Relaxed surfaces of Mn5H10As4O20 (C2/c)

Miller indices refer to the conventional cell with roughly a = 18.4 Å, b = 9.4 Å, c = 10.0 Å, beta = 96.2°. A slab's termination, or an adsorbate's site, needn't be the most stable one. Unless it was free, the lattice is the bulk crystal's, which may come from another functional.

A (11-1) slab (16 As, 40 H, 20 Mn and 80 O atoms, net moment 20 μB), relaxed in r2SCAN+U:
156
Lattice="10.156 0 0 -4.9435 12.4911 0 0 0 27.8143" pbc="T T F"
H 0.598 9.352 7.295
O -2.814 9.741 7.303
H 8.642 3.325 7.759
H -2.061 11.019 8.04
O 6.086 7.219 8.142
O -0.477 5.485 8.172
O 0.451 9.3 8.243
O 2.134 11.709 8.285
H 7.331 2.728 8.428
H -0.381 8.788 8.397
O 8.058 3.389 8.525
O 2.35 5.412 8.479
As -3.205 8.676 8.491
O -1.647 11.778 8.571
O 5.685 1.908 8.652
Mn 4.249 6.335 8.656
H 0.413 0.699 8.755
O 0.597 1.678 8.839
H 1.551 1.849 8.835
H 2.825 3.919 8.756
Mn 7.668 5.717 8.834
O 4.925 11.669 8.851
Mn 0.347 12.359 8.936
O 3.203 3.004 8.961
O 5.425 4.677 9.002
As 0.82 5.586 9.22
O -1.812 7.973 9.163
H 5.631 10.358 9.331
H -2.29 12.016 9.25
As 4.859 3.136 9.439
As 3.367 11.843 9.428
O 6.105 9.547 9.743
Mn 1.843 8.935 9.903
O 0.819 7.076 10.039
O 3.628 7.601 10.137
O 8.166 0.835 10.252
Mn -0.627 2.555 10.346
O 0.626 4.385 10.437
O 3.021 10.547 10.517
O -2.206 5.883 10.902
O 5.027 2.877 11.087
Mn -0.972 7.673 11.075
O 0.146 9.547 11.068
O 0.448 12.274 11.078
O 2.395 0.541 11.468
O 7.839 3.19 11.473
H 5.914 10.198 11.482
Mn 6.6 1.462 11.694
As 3.805 7.203 11.773
H -2.129 12.256 11.941
As 7.812 4.733 12.141
O 3.307 5.642 12.141
As 0.138 10.915 12.059
O 5.48 7.321 12.16
O 5.514 10.646 12.25
O 0.134 1.887 12.292
Mn 1.221 4.866 12.434
H 5.815 6.43 12.509
H -3.201 8.333 12.481
O 2.504 3.099 12.581
O 2.929 8.389 12.581
O -2.25 8.515 12.583
Mn 3.389 10.582 12.577
H 9.06 0.843 12.688
As 1.755 1.603 12.669
O 0.517 7.066 12.722
H 1.267 7.696 12.67
H -2.098 9.481 12.694
O -1.386 11.071 12.799
O 8.217 0.377 12.945
Mn 4.478 3.831 12.911
O 6.362 5.025 12.992
O -0.994 4.894 13.133
H -4.115 10.506 13.064
O 1.343 10.748 13.222
O 5.659 2.085 13.622
H 0.124 7.134 13.631
H 8.106 0.481 13.916
H -0.514 2.506 13.898
O 1.933 0.903 14.192
H 2.525 8.344 14.183
O 1.305 4.73 14.592
O 3.643 10.584 14.682
H 6.764 4.973 14.75
O -3.714 10.453 14.823
O -0.625 2.61 14.869
Mn -1.829 11.647 14.903
O 4.034 4.407 15.015
As 5.837 1.385 15.145
H 8.688 2.145 15.126
H 4.746 5.997 15.12
H 1.382 7.782 15.144
O 2.132 8.413 15.092
Mn -0.741 4.896 15.237
O 4.899 6.964 15.232
O -0.281 7.089 15.233
O 0.145 12.379 15.234
H 5.85 7.146 15.333
H -3.166 9.049 15.305
Mn 1.428 10.612 15.38
O 7.458 1.1 15.523
O 7.291 4.832 15.564
O -2.831 8.157 15.654
O -0.659 9.836 15.673
As 4.993 10.745 15.673
As 2.511 4.563 15.755
H 4.777 3.222 15.874
As -1.156 8.275 16.042
Mn 0.992 1.525 16.121
O 5.197 2.446 16.346
H 6.89 5.28 16.332
O 4.965 12.288 16.342
O 2.565 0.111 16.727
O 2.201 3.205 16.736
O 2.503 5.931 16.746
Mn 3.621 7.805 16.739
O 4.854 9.595 16.913
O -0.372 4.932 17.297
O 2.023 11.093 17.377
Mn 8.219 0.432 17.469
O -0.574 2.153 17.562
O -0.979 7.877 17.678
O 1.829 8.402 17.775
Mn 0.806 6.543 17.911
O 6.7 5.931 18.071
As -0.718 3.636 18.386
As -2.211 12.342 18.375
H 7.173 5.121 18.484
H 4.939 3.462 18.564
As 1.829 9.892 18.594
O 4.461 7.505 18.651
O -2.776 10.801 18.812
Mn 2.302 3.119 18.878
O -0.555 12.474 18.853
H 6.041 1.139 18.979
O 6.995 1.309 18.975
O 7.88 3.809 18.963
Mn 5.136 9.761 18.981
H 7.179 2.288 19.06
H -0.176 11.56 19.058
O 1.908 1.079 19.162
O 4.296 3.7 19.243
Mn -1.6 9.143 19.158
As 5.854 6.803 19.324
O 0.298 10.066 19.335
O 4.746 12.089 19.289
H 0.261 0.259 19.386
H 3.03 6.69 19.418
O 0.514 3.77 19.529
O 2.198 6.178 19.572
O 3.126 9.994 19.643
O 6.718 8.259 19.673
H 4.71 4.459 19.775
H 4.163 12.153 20.055
O 5.462 5.737 20.511
H 2.05 6.126 20.52

A (110) slab (16 As, 40 H, 20 Mn and 80 O atoms, net moment 20 μB), relaxed in r2SCAN+U:
156
Lattice="9.8236 0 0 -0.9763 10.109 0 0 0 32.7556" pbc="T T F"
O 7.821 0.417 7.107
H 3.599 7.476 8.632
As 6.906 9.988 8.619
H 2.32 3.932 8.877
O 1.639 4.63 8.893
O 7.335 5.119 8.911
O 1.84 9.811 8.862
H 8.145 4.576 9.011
H 0.81 4.098 9.053
H 2.481 8.567 9.071
O 8.257 9.022 9.102
O 5.712 8.862 9.163
O 3.348 2.435 9.347
H 6.633 4.561 9.309
O 2.978 7.672 9.344
Mn 6.992 7.179 9.399
H 8.419 1.963 9.585
O 9.365 3.27 9.741
O 7.763 1.227 9.793
H 4.124 2.896 9.766
As 3.227 0.83 10.007
Mn 1.857 6.112 10.407
O 5.422 3.736 10.516
O 5.281 6.527 10.482
Mn -0.239 9.197 10.649
O 4.714 0.576 10.779
Mn 4.569 8.703 10.938
O 1.952 0.753 11.114
O 8.246 7.207 11.107
H 8.863 6.4 11.224
Mn 6.391 1.912 11.413
As -0.34 3.684 11.369
As 4.925 5.12 11.358
O 0.063 5.356 11.407
O 1.3 7.913 11.452
O 3.232 5.079 11.605
H 7.703 7.311 11.929
O 8.005 3.346 12.12
O 5.894 10.016 12.134
O 0.916 3.042 12.291
O 8.665 9.904 12.487
O 3.71 7.95 12.77
O 5.657 5.256 12.87
As 2.021 7.965 12.995
Mn 1.447 1.155 13.124
H 9.253 5.872 13.084
As 7.151 9.519 13.113
O 6.938 7.857 13.315
O 5.863 2.428 13.419
Mn 2.204 4.41 13.393
O 3.098 2.431 13.806
O 8.638 5.901 13.848
O 1.576 6.583 13.846
H 8.069 6.71 13.76
O 1.542 9.372 13.826
Mn 7.157 4.141 13.94
Mn 5.129 6.905 14.1
H 2.819 10.038 14.441
As 4.604 2.058 14.455
O 8.039 0.149 14.671
O 4.615 0.375 14.837
H 8.9 0.649 14.845
O 0.723 4.223 14.921
O 3.687 5.281 14.955
H 0.394 8.828 15.044
O 0.428 1.463 15.088
H 4.276 4.618 15.373
O 6.484 5.792 15.393
O 8.091 3.127 15.599
Mn 0.267 6.194 15.587
O -0.225 8.28 15.577
H 4.42 9.087 15.634
As -0.041 2.967 15.748
H 3.115 5.647 15.681
O 4.661 8.153 15.771
O 4.909 2.914 15.875
H 1.599 0.831 16.239
H 7.327 0.181 16.327
H -0.432 8.706 16.428
H 5.296 8.055 16.517
O 1.986 5.973 16.881
O 2.234 0.734 16.984
As 6.936 5.92 17.008
H 3.779 3.24 17.074
H 1.498 9.908 17.122
O 7.119 0.607 17.179
Mn 6.628 2.692 17.169
O 8.627 5.76 17.157
O 0.411 3.095 17.362
H 2.619 4.269 17.383
H 6.501 0.058 17.711
O 6.467 7.424 17.668
O 3.208 3.605 17.801
O 6.172 4.664 17.835
H 7.818 8.237 17.911
O 2.28 8.512 17.918
O 8.68 8.738 18.085
As 2.291 6.829 18.3
H 3.1 8.958 18.315
Mn 1.766 1.982 18.655
Mn -0.262 4.745 18.815
O 5.318 2.304 18.909
O 8.08 2.985 18.908
O 3.796 6.456 18.95
O 4.376 9.624 18.929
H 8.649 2.177 18.996
O 1.031 6.458 19.337
O -0.044 1.03 19.44
Mn 4.691 4.477 19.363
Mn 5.447 7.731 19.632
As 8.591 9.477 19.642
H 7.465 3.014 19.672
As 4.874 0.922 19.76
O 1.237 3.631 19.886
O 3.184 0.937 19.986
O 7.077 9.092 20.269
O 5.979 5.845 20.464
O 8.713 5.541 20.635
O 0.025 8.98 20.621
H 9.016 1.576 20.826
O 3.662 3.808 21.15
O 5.594 0.973 21.304
O 6.832 3.531 21.348
Mn 0.504 6.975 21.343
As 1.97 3.767 21.397
As 7.235 5.203 21.386
H 7.855 2.487 21.531
O 8.472 1.68 21.649
O 4.943 8.134 21.642
Mn 2.326 0.184 21.818
O 2.181 8.311 21.977
Mn 6.158 9.798 22.107
O 1.473 5.151 22.24
O 1.614 2.36 22.273
Mn 5.037 2.775 22.348
As 3.667 8.057 22.748
O 7.354 5.616 23.015
H 2.771 5.991 22.99
O 8.956 7.66 22.963
H 8.299 6.924 23.171
O 3.916 1.215 23.412
Mn -0.098 1.708 23.357
H 0.262 4.326 23.447
O 3.547 6.452 23.409
O 1.182 0.025 23.593
H 4.413 0.319 23.684
H 8.573 4.311 23.744
H 6.084 4.788 23.703
O 7.485 9.974 23.653
O 9.383 3.767 23.845
O 5.256 4.257 23.863
H 4.575 4.955 23.879
O 4.079 9.185 23.893
H 3.296 1.411 24.123
As 8.836 9.007 24.136
O 8.897 8.469 25.648

A (100) slab (16 As, 40 H, 20 Mn and 80 O atoms, net moment 20 μB), relaxed in r2SCAN+U with the first 86 atoms held:
156
Lattice="9.311 0 0 0 9.8236 0 0 0 32.9519" pbc="T T F"
H 1.397 3.318 11.697
H 7.914 8.23 11.697
O 3.934 2.209 11.875
O 5.377 7.121 11.875
O 0.721 2.733 12.104
O 8.59 7.645 12.104
H 3.259 1.624 12.282
H 6.052 6.536 12.282
O 8.487 0.647 12.776
H 1.193 2.144 12.751
O 0.824 5.559 12.776
H 8.118 7.056 12.751
O 5.786 0.31 12.856
O 3.525 5.222 12.856
Mn 8.515 4.171 13.169
Mn 0.796 9.083 13.169
Mn 4.93 3.678 13.353
Mn 4.381 8.589 13.353
O 6.872 2.753 13.534
O 2.439 7.665 13.534
O 2.091 0.98 13.553
As 7.09 1.065 13.613
O 7.22 5.891 13.553
As 2.221 5.977 13.613
As 2.947 1.285 14.972
O 3.683 2.799 14.967
O 0.116 3.685 15.039
As 6.364 6.197 14.972
O 5.628 7.71 14.967
O 9.195 8.597 15.039
O 4.053 0.039 15.113
O 5.258 4.951 15.113
O 7.182 0.576 15.246
O 2.129 5.488 15.246
H 0.825 4.318 15.295
H 8.486 9.229 15.295
H 8.861 3.467 15.802
H 0.45 8.379 15.802
H 7.381 1.872 16.113
H 1.93 6.784 16.113
O 1.828 1.251 16.286
O 7.483 6.163 16.286
Mn 3.69 4.439 16.476
Mn 5.621 9.351 16.476
O 7.483 2.715 16.666
O 1.828 7.627 16.666
H 1.93 2.093 16.839
H 7.381 7.005 16.839
H 0.45 0.499 17.15
H 8.861 5.41 17.15
O 2.129 3.39 17.705
H 0.825 4.56 17.657
O 7.182 8.302 17.705
H 8.486 9.472 17.657
O 5.258 3.926 17.839
O 4.053 8.838 17.839
O 9.195 0.28 17.912
O 0.116 5.192 17.912
O 5.628 1.167 17.985
As 6.364 2.68 17.98
O 3.683 6.079 17.985
As 2.947 7.592 17.98
As 2.221 2.901 19.339
As 7.09 7.812 19.339
O 2.439 1.213 19.418
O 7.22 2.986 19.399
O 6.872 6.124 19.418
O 2.091 7.898 19.399
Mn 4.381 0.288 19.598
Mn 4.93 5.2 19.598
Mn 8.515 4.707 19.783
Mn 0.796 9.619 19.783
O 3.525 3.656 20.096
O 5.786 8.568 20.096
H 8.118 1.822 20.201
O 0.824 3.319 20.176
H 1.193 6.733 20.201
O 8.487 8.23 20.176
H 6.052 2.342 20.67
H 3.259 7.253 20.67
O 8.59 1.233 20.848
O 0.721 6.144 20.848
O 5.377 1.757 21.077
O 3.934 6.669 21.077
H 7.914 0.648 21.255
H 1.397 5.56 21.255
O 2.874 3.348 7.739
O 6.22 8.267 7.86
H 5.333 0.983 8.089
H 3.578 2.753 8.062
H 4.134 5.871 8.113
H 5.693 7.488 8.167
Mn 0.873 0.314 8.319
O 8.232 0.165 8.436
H 3.947 0.422 8.59
O 4.622 1.142 8.724
O 0.83 4.957 8.734
H 5.556 5.281 8.746
O 2.598 9.246 8.749
O 6.505 4.343 8.79
O 4.771 6.06 8.812
As 1.736 3.628 9.032
As 7.499 8.564 8.99
O 8.607 7.347 9.092
O 0.864 2.163 9.177
As 6.804 3.889 10.357
As 2.446 8.731 10.378
O 7.005 2.184 10.495
O 2.628 3.874 10.454
Mn 0.241 6.125 10.472
O 2.252 7.058 10.488
O 6.764 8.944 10.471
Mn 5.412 0.804 10.816
Mn 8.903 1.395 10.783
Mn 3.893 5.656 10.792
O 1.047 9.527 10.951
O 8.206 4.556 11.057
H 3.444 2.823 11.245
O 3.794 9.235 11.245
O 5.5 4.334 11.343
H 5.863 7.747 11.276
O 3.811 9.455 21.609
H 5.867 1.143 21.707
O 5.517 4.554 21.707
H 3.448 6.042 21.676
O 1.105 9.234 21.895
O 8.264 4.263 22.001
Mn 3.899 3.162 22.136
Mn 0.408 2.571 22.169
Mn 5.418 8.133 22.16
O 6.683 0.091 22.498
O 2.306 1.782 22.457
O 2.547 4.845 22.481
O 7.059 6.731 22.464
Mn 9.07 7.665 22.48
As 2.507 0.077 22.595
As 6.865 5.058 22.574
O 8.447 1.803 23.775
As 7.575 0.338 23.92
O 0.705 6.443 23.86
As 1.812 5.226 23.962
O 4.54 7.729 24.139
O 4.689 2.824 24.228
O 6.713 4.543 24.203
H 3.755 8.509 24.206
O 8.481 8.832 24.218
O 2.806 9.446 24.162
H 5.364 3.544 24.362
O 1.079 3.801 24.516
Mn 8.438 3.652 24.633
H 3.618 6.302 24.785
H 5.177 7.918 24.838
H 5.733 1.213 24.89
H 3.978 2.983 24.862
O 3.091 5.523 25.092
O 6.437 0.618 25.213

A (111) slab (16 As, 40 H, 20 Mn and 80 O atoms, net moment 20 μB), relaxed in r2SCAN+U with the first 102 atoms held:
156
Lattice="10.156 0 0 -3.3238 13.1206 0 0 0 30.6422" pbc="T T F"
O 6.069 11.236 11.489
O 0.569 12.72 11.502
Mn 2.038 8.181 11.704
O -0.079 7.928 11.842
H -0.569 8.78 11.809
As 5.237 7.609 11.957
O 4.044 8.797 12.035
O -1.012 10.47 11.958
As 6.802 1.174 12.098
O 1.777 10.303 12.067
O 0.468 4.145 12.221
Mn 3.987 10.936 12.201
Mn 3.251 1.507 12.282
O 6.77 8.298 12.262
O 5.462 2.14 12.416
O 3.195 3.646 12.448
As 0.437 11.269 12.385
O 8.25 1.973 12.524
As 2.001 4.834 12.525
O 7.317 4.515 12.641
H 7.808 3.663 12.674
Mn 5.2 4.262 12.779
O 1.169 1.207 12.994
O 3.346 12.844 12.981
O 4.906 6.415 13.127
Mn 7.242 10.31 13.143
H 7.753 5.19 13.193
H 7.503 7.371 13.299
H 8.8 1.283 13.826
H -0.285 4.004 13.797
O 5.269 10.54 13.94
O 7.957 6.783 13.988
O 2.145 8.208 14.047
O 0.435 11.628 14.032
O 2.06 5.528 14.056
H 2.252 9.152 14.295
As 0.682 0.473 14.428
O -2.379 11.942 14.42
O 3.959 1.294 14.47
H 1.301 7.888 14.462
O 9.161 0.816 14.649
H 4.372 2.174 14.679
O -0.445 3.993 14.768
O -1.735 9.376 14.787
Mn 2.134 12.641 14.806
O 4.78 3.787 14.873
Mn 3.767 6.812 14.917
H 8.757 3.99 14.965
H 3.234 1.152 15.116
As -1.548 7.768 15.247
O 2.902 10.628 15.186
As 4.518 10.201 15.395
H 3.06 3.697 15.526
O 0.069 7.341 15.456
H 7.694 0.859 15.677
Mn -0.797 11.157 15.725
O 1.514 1.062 15.769
Mn 0.836 5.328 15.836
O 6.739 0.855 15.874
O 4.705 8.593 15.855
H 1.922 2.675 15.963
O 7.289 4.033 15.993
O 2.335 3.555 16.172
As 5.612 4.376 16.214
O 5.35 6.027 16.222
H 1.669 10.082 16.18
H 0.719 8.817 16.348
O 2.535 6.342 16.61
O 0.825 9.761 16.595
O 0.911 12.441 16.586
O 7.857 7.43 16.702
O 5.169 11.186 16.654
H 6.579 0.845 16.845
H 7.65 3.565 16.816
H 5.623 10.598 17.343
H 5.373 12.779 17.449
Mn 5.885 7.659 17.499
O -1.936 11.554 17.515
O 5.125 3.642 17.648
O -0.376 5.126 17.662
Mn 1.094 0.586 17.863
O 9.133 0.333 18.001
H 8.642 1.186 17.968
As 4.293 0.014 18.117
O 8.2 2.876 18.118
O 3.099 1.202 18.194
O 0.832 2.709 18.226
As 2.534 6.701 18.258
O 5.826 0.704 18.421
Mn 3.043 3.342 18.361
Mn -1.017 7.033 18.441
O 6.356 9.671 18.38
As -0.508 3.674 18.544
O 1.194 7.666 18.576
O -1.074 9.173 18.607
O 3.982 7.499 18.684
As -2.267 10.361 18.685
H 3.54 9.189 18.833
O 3.049 10.042 18.801
Mn 0.932 9.789 18.939
O 2.402 5.249 19.14
O 7.057 6.733 19.154
O 1.987 1.578 7.941
H 0.029 12.938 7.851
H 1.193 1.22 8.382
O 0.33 12.211 8.415
O 2.867 4.081 8.849
O 5.525 11.528 8.792
H -0.499 11.909 8.842
As 2.868 2.44 9.185
H 4.569 11.46 9.19
O 4.428 1.827 9.264
H 2.912 10.479 9.663
O -2.056 11.392 9.666
Mn 1.9 12.943 9.791
H 5.296 3.112 9.936
Mn 3.829 5.45 9.941
O 3.269 11.321 9.959
O 9.964 0.565 10.104
H 6.369 4.297 10.105
As 6.523 12.031 10.072
O 5.467 4.031 10.308
O 5.143 6.87 10.445
O 6.857 0.865 10.465
H -1.663 11.018 10.503
O 2.043 2.071 10.6
O 2.361 6.071 11.369
Mn 0.061 2.114 11.456
H -0.67 7.21 11.597
H 3.641 10.759 19.045
Mn 6.233 2.734 19.186
O 0.609 11.899 19.273
O 4.251 2.778 20.042
H 4.633 6.952 20.139
O -0.563 3.983 20.178
O -2.173 11.1 20.197
O 0.827 0.818 20.334
H -0.075 0.552 20.537
O 6.486 4.283 20.538
As 6.603 5.939 20.571
H 0.998 1.737 20.706
O -0.299 6.648 20.684
Mn -0.859 12.519 20.701
Mn 1.07 5.026 20.851
O 5.026 6.577 20.976
H 0.058 7.49 20.979
O 1.866 3.021 21.379
As 3.426 2.409 21.457
H -1.599 6.509 21.453
O 3.427 0.768 21.794
H 3.469 6.06 21.8
O 7.601 6.442 21.85
O 2.641 5.758 22.227
H 5.101 3.629 22.261
O 4.308 3.27 22.702
H 2.941 5.031 22.791
